Relaxed structures from a DFT study of the reaction HCOOH* → COOH* + H* on Rh(111) precovered with 3.0 CH2CHCH2 per nm²

They can include metastable forms and reference structures, such as a clean host or a free molecule. Learned potentials proposed many of the starting structures, and made any amorphous part.

A slab (C9H15Rh64), relaxed in rev-vdW-DF2 with the first 32 atoms held:
88
Lattice="10.7803 0 0 -5.3901 9.336 0 0 0 22.5" pbc="T T F"
Rh 0 1.556 6
Rh 2.695 1.556 6
Rh 5.39 1.556 6
Rh 8.085 1.556 6
Rh -1.347 3.89 6
Rh 1.347 3.89 6
Rh 4.043 3.89 6
Rh 6.738 3.89 6
Rh -2.695 6.224 6
Rh 0 6.224 6
Rh 2.695 6.224 6
Rh 5.39 6.224 6
Rh -4.043 8.558 6
Rh -1.348 8.558 6
Rh 1.348 8.558 6
Rh 4.043 8.558 6
Rh 1.347 0.778 8.2
Rh 4.043 0.778 8.2
Rh 6.738 0.778 8.2
Rh 9.433 0.778 8.2
Rh 0 3.112 8.2
Rh 2.695 3.112 8.2
Rh 5.39 3.112 8.2
Rh 8.085 3.112 8.2
Rh -1.347 5.446 8.2
Rh 1.347 5.446 8.2
Rh 4.043 5.446 8.2
Rh 6.738 5.446 8.2
Rh -2.695 7.78 8.2
Rh 0 7.78 8.2
Rh 2.695 7.78 8.2
Rh 5.39 7.78 8.2
Rh 9.423 2.339 10.345
Rh 5.38 0.007 10.399
Rh 1.35 2.33 10.359
Rh 4.054 2.333 10.367
Rh 6.722 2.339 10.386
Rh -0.014 4.686 10.373
Rh 2.704 4.671 10.356
Rh 5.393 4.678 10.398
Rh 8.063 4.667 10.376
Rh -1.355 7.008 10.386
Rh 1.333 7.008 10.36
Rh 4.041 7.01 10.386
Rh 6.729 7 10.359
Rh -2.685 9.323 10.393
Rh 2.688 9.325 10.381
Rh 5.382 9.328 10.37
Rh -0.002 1.585 12.508
Rh 2.676 1.578 12.523
Rh 8.107 1.558 12.498
Rh -1.34 3.888 12.506
Rh 1.339 3.89 12.521
Rh 4.002 3.911 12.51
Rh -2.729 6.214 12.498
Rh 2.658 6.211 12.506
Rh -4.052 8.584 12.503
Rh 1.345 8.565 12.504
Rh 5.388 1.573 12.62
Rh -0.015 6.211 12.627
Rh 5.361 6.251 12.633
Rh 6.749 3.889 12.723
Rh -1.377 8.549 12.735
Rh 4.021 8.586 12.721
C 5.657 1.92 14.688
C 5.974 3.344 14.734
C -0.217 6.486 14.704
C 5.114 6.664 14.695
C -0.543 7.906 14.743
C 4.877 8.104 14.714
C 7.298 3.859 14.798
C -1.87 8.418 14.811
C 3.586 8.697 14.811
H -5.035 8.752 14.9
H 6.479 1.27 15.023
H 8.123 3.165 14.998
H 5.145 4.02 14.968
H -1.018 5.815 15.047
H 4.257 6.069 15.044
H -2.681 7.706 15.007
H 0.279 8.594 14.97
H 0.757 6.222 15.136
H 2.739 8.056 15.079
H 3.345 0.08 15.222
H 8.899 0.395 15.158
H 4.699 1.664 15.158
H 7.462 4.868 15.182
H 6.055 6.358 15.172
